Relaxed structures from a DFT study of HNEt2 adsorbed on bare Rh(111)

They can include metastable forms and reference structures, such as a clean host or a free molecule. Learned potentials proposed many of the starting structures, and made any amorphous part.

A slab (C4H11NRh64), relaxed in r2SCAN+rVV10 with the first 32 atoms held:
80
Lattice="10.7142 0 0 -5.3571 9.2788 0 0 0 27" pbc="T T F"
Rh 0 1.546 5
Rh 2.679 1.546 5
Rh 5.357 1.546 5
Rh 8.036 1.546 5
Rh -1.339 3.866 5
Rh 1.339 3.866 5
Rh 4.018 3.866 5
Rh 6.696 3.866 5
Rh -2.679 6.186 5
Rh 0 6.186 5
Rh 2.679 6.186 5
Rh 5.357 6.186 5
Rh -4.018 8.506 5
Rh -1.339 8.506 5
Rh 1.339 8.506 5
Rh 4.018 8.506 5
Rh 1.339 0.773 7.187
Rh 4.018 0.773 7.187
Rh 6.696 0.773 7.187
Rh 9.375 0.773 7.187
Rh 0 3.093 7.187
Rh 2.679 3.093 7.187
Rh 5.357 3.093 7.187
Rh 8.036 3.093 7.187
Rh -1.339 5.413 7.187
Rh 1.339 5.413 7.187
Rh 4.018 5.413 7.187
Rh 6.696 5.413 7.187
Rh -2.679 7.732 7.187
Rh 0 7.732 7.187
Rh 2.679 7.732 7.187
Rh 5.357 7.732 7.187
Rh 8.03 -0.001 9.333
Rh 10.709 0.002 9.333
Rh -1.342 2.325 9.334
Rh 1.333 2.325 9.336
Rh 4.012 2.322 9.336
Rh 6.691 2.322 9.335
Rh -2.679 4.643 9.333
Rh 2.67 4.645 9.335
Rh 5.351 4.642 9.336
Rh -4.017 6.96 9.336
Rh 4.009 6.962 9.335
Rh -2.682 9.277 9.334
Rh -0.004 9.278 9.332
Rh -0.005 4.656 9.36
Rh -1.334 6.959 9.354
Rh 1.324 6.958 9.36
Rh -0.009 1.546 11.491
Rh 2.67 1.549 11.492
Rh 8.027 1.549 11.494
Rh 5.35 1.553 11.492
Rh -1.357 3.851 11.479
Rh 1.337 3.854 11.487
Rh 4.015 3.866 11.489
Rh 6.684 3.867 11.489
Rh -2.704 6.191 11.483
Rh 2.685 6.191 11.487
Rh 5.347 6.191 11.488
Rh -4.03 8.515 11.491
Rh -1.35 8.532 11.483
Rh 1.331 8.526 11.483
Rh 4.012 8.513 11.489
Rh -0.011 6.181 11.637
H -2.182 6.487 13.649
N -0.101 6.222 13.801
H 2.644 6.412 13.752
H 1.018 4.445 13.907
H 0.157 7.196 13.962
H -1.666 4.955 14.361
C -1.466 6.029 14.352
C 0.896 5.36 14.502
C 2.216 6.061 14.706
H 2.943 5.381 15.151
H 2.108 6.936 15.353
H 0.482 5.06 15.469
H -1.502 7.755 15.646
C -1.654 6.675 15.714
H -2.674 6.504 16.061
H -0.972 6.275 16.466

A slab (C4H11NRh64), relaxed in r2SCAN+rVV10 with the first 32 atoms held:
80
Lattice="10.7142 0 0 -5.3571 9.2788 0 0 0 27" pbc="T T F"
Rh 0 1.546 5
Rh 2.679 1.546 5
Rh 5.357 1.546 5
Rh 8.036 1.546 5
Rh -1.339 3.866 5
Rh 1.339 3.866 5
Rh 4.018 3.866 5
Rh 6.696 3.866 5
Rh -2.679 6.186 5
Rh 0 6.186 5
Rh 2.679 6.186 5
Rh 5.357 6.186 5
Rh -4.018 8.506 5
Rh -1.339 8.506 5
Rh 1.339 8.506 5
Rh 4.018 8.506 5
Rh 1.339 0.773 7.187
Rh 4.018 0.773 7.187
Rh 6.696 0.773 7.187
Rh 9.375 0.773 7.187
Rh 0 3.093 7.187
Rh 2.679 3.093 7.187
Rh 5.357 3.093 7.187
Rh 8.036 3.093 7.187
Rh -1.339 5.413 7.187
Rh 1.339 5.413 7.187
Rh 4.018 5.413 7.187
Rh 6.696 5.413 7.187
Rh -2.679 7.732 7.187
Rh 0 7.732 7.187
Rh 2.679 7.732 7.187
Rh 5.357 7.732 7.187
Rh 2.674 0.006 9.343
Rh 5.351 0.006 9.342
Rh 8.029 0.004 9.337
Rh 10.71 0.003 9.337
Rh 1.34 2.32 9.344
Rh 4.013 2.327 9.342
Rh 6.687 2.321 9.344
Rh 9.37 2.321 9.335
Rh -0.005 4.641 9.334
Rh 2.672 4.643 9.333
Rh 5.354 4.643 9.333
Rh 8.031 4.642 9.334
Rh -1.345 6.965 9.335
Rh 1.333 6.963 9.337
Rh 4.013 6.963 9.337
Rh 6.691 6.963 9.337
Rh -0.019 1.548 11.488
Rh 2.661 1.543 11.52
Rh 5.36 1.543 11.52
Rh 8.038 1.549 11.488
Rh -1.348 3.871 11.49
Rh 1.327 3.88 11.491
Rh 4.009 3.88 11.479
Rh 6.691 3.877 11.489
Rh -2.687 6.188 11.492
Rh -0.008 6.189 11.491
Rh 2.672 6.19 11.492
Rh 5.347 6.19 11.493
Rh -4.029 8.502 11.491
Rh -1.347 8.495 11.486
Rh 1.336 8.501 11.491
Rh 4.01 8.507 11.493
H 2.74 1.667 13.471
H 5.254 1.668 13.468
H 1.56 3.782 14.189
H 6.439 3.78 14.198
H 3.999 3.674 14.331
C 2.786 2.049 14.562
C 5.209 2.047 14.56
H 0.653 2.318 14.576
H 7.343 2.312 14.576
N 3.998 2.76 14.785
C 1.554 2.883 14.819
C 6.442 2.877 14.823
H 2.793 1.122 15.144
H 5.199 1.118 15.139
H 1.512 3.197 15.864
H 6.485 3.184 15.869

A slab (C4H11NRh64), relaxed in rev-vdW-DF2 with the first 32 atoms held:
80
Lattice="10.7806 0 0 -5.3903 9.3363 0 0 0 27.1674" pbc="T T F"
Rh 0 1.556 5.031
Rh 2.696 1.556 5.031
Rh 5.39 1.556 5.031
Rh 8.086 1.556 5.031
Rh -1.347 3.89 5.031
Rh 1.347 3.89 5.031
Rh 4.043 3.89 5.031
Rh 6.737 3.89 5.031
Rh -2.696 6.224 5.031
Rh 0 6.224 5.031
Rh 2.696 6.224 5.031
Rh 5.39 6.224 5.031
Rh -4.043 8.559 5.031
Rh -1.347 8.559 5.031
Rh 1.347 8.559 5.031
Rh 4.043 8.559 5.031
Rh 1.347 0.778 7.232
Rh 4.043 0.778 7.232
Rh 6.737 0.778 7.232
Rh 9.433 0.778 7.232
Rh 0 3.112 7.232
Rh 2.696 3.112 7.232
Rh 5.39 3.112 7.232
Rh 8.086 3.112 7.232
Rh -1.347 5.447 7.232
Rh 1.347 5.447 7.232
Rh 4.043 5.447 7.232
Rh 6.738 5.447 7.232
Rh -2.696 7.78 7.232
Rh 0 7.78 7.232
Rh 2.696 7.78 7.232
Rh 5.39 7.78 7.232
Rh 2.69 0.001 9.392
Rh 5.385 0.001 9.392
Rh 8.08 0.004 9.395
Rh 10.775 0.001 9.392
Rh 1.341 2.338 9.396
Rh 4.037 2.338 9.396
Rh 6.734 2.341 9.394
Rh 9.425 2.341 9.397
Rh -2.702 4.686 9.422
Rh -0.009 4.674 9.394
Rh 2.689 4.672 9.396
Rh 5.388 4.673 9.393
Rh -4.039 7.002 9.416
Rh -1.364 7.001 9.417
Rh 1.339 7.006 9.395
Rh 4.042 7.005 9.396
Rh -0.008 1.559 11.561
Rh 2.688 1.563 11.565
Rh 5.382 1.56 11.566
Rh 8.076 1.556 11.562
Rh -1.346 3.878 11.56
Rh 1.345 3.894 11.562
Rh 4.032 3.893 11.562
Rh 6.721 3.881 11.552
Rh 0.008 6.232 11.557
Rh 2.686 6.231 11.563
Rh 5.365 6.231 11.556
Rh -4.056 8.585 11.554
Rh -1.353 8.58 11.552
Rh 1.34 8.565 11.564
Rh 4.032 8.566 11.564
Rh -2.701 6.219 11.704
H -1.551 3.95 13.9
N -2.74 6.435 13.873
H 5.952 6.402 13.888
H -2.737 7.467 13.865
H -0.654 6.353 14.004
H 6.71 4.91 14.458
C 6.771 6.006 14.521
C -1.512 6.008 14.611
C -1.424 4.514 14.847
H -0.431 4.263 15.245
H -2.183 4.149 15.554
H -1.469 6.553 15.571
C 6.599 6.511 15.948
H -4.087 7.607 15.992
H 5.593 6.248 16.303
H -3.454 6.07 16.644

A slab (C4H11NRh64), relaxed in vdW-DF2 with the first 32 atoms held:
80
Lattice="11.1738 0 0 -5.5869 9.6768 0 0 0 28.1583" pbc="T T F"
Rh 0 1.612 5.215
Rh 2.794 1.612 5.215
Rh 5.587 1.612 5.215
Rh 8.381 1.612 5.215
Rh -1.396 4.032 5.215
Rh 1.396 4.032 5.215
Rh 4.19 4.032 5.215
Rh 6.983 4.032 5.215
Rh -2.794 6.451 5.215
Rh 0 6.451 5.215
Rh 2.794 6.451 5.215
Rh 5.587 6.451 5.215
Rh -4.19 8.871 5.215
Rh -1.396 8.871 5.215
Rh 1.396 8.871 5.215
Rh 4.19 8.871 5.215
Rh 1.396 0.806 7.495
Rh 4.19 0.806 7.495
Rh 6.983 0.806 7.495
Rh 9.777 0.806 7.495
Rh 0 3.226 7.495
Rh 2.794 3.226 7.495
Rh 5.587 3.226 7.495
Rh 8.381 3.226 7.495
Rh -1.396 5.645 7.495
Rh 1.396 5.645 7.495
Rh 4.19 5.645 7.495
Rh 6.983 5.645 7.495
Rh -2.794 8.064 7.495
Rh 0 8.064 7.495
Rh 2.794 8.064 7.495
Rh 5.587 8.064 7.495
Rh 5.581 0 9.731
Rh 8.375 0.004 9.733
Rh 11.169 -0.001 9.729
Rh 1.391 2.423 9.734
Rh 4.185 2.423 9.735
Rh 6.981 2.427 9.733
Rh 9.768 2.428 9.734
Rh -0.009 4.844 9.73
Rh 2.788 4.843 9.734
Rh 5.586 4.843 9.73
Rh 1.387 7.262 9.732
Rh 4.191 7.261 9.733
Rh -2.798 9.676 9.73
Rh -2.8 4.862 9.77
Rh -4.183 7.256 9.761
Rh -1.416 7.254 9.762
Rh -0.007 1.616 11.982
Rh 2.786 1.621 11.985
Rh 5.579 1.617 11.988
Rh 8.371 1.612 11.982
Rh -1.393 4.017 11.975
Rh 1.395 4.035 11.982
Rh 4.179 4.035 11.982
Rh 6.965 4.021 11.972
Rh 0.013 6.459 11.972
Rh 2.785 6.458 11.984
Rh 5.557 6.457 11.97
Rh -4.205 8.9 11.973
Rh -1.401 8.894 11.97
Rh 1.39 8.877 11.983
Rh 4.179 8.879 11.983
Rh -2.798 6.443 12.177
H -2.836 7.706 14.434
H -1.558 4.204 14.536
H 6.245 6.629 14.486
N -2.833 6.683 14.453
H -0.739 6.626 14.608
H 7.008 5.169 15.091
C 7.055 6.258 15.119
C -1.583 6.279 15.209
C -1.468 4.775 15.466
H -0.486 4.56 15.891
H -2.226 4.411 16.163
H -1.555 6.825 16.158
C 6.873 6.796 16.548
H -4.213 7.886 16.57
H 5.873 6.535 16.901
H -3.578 6.376 17.25
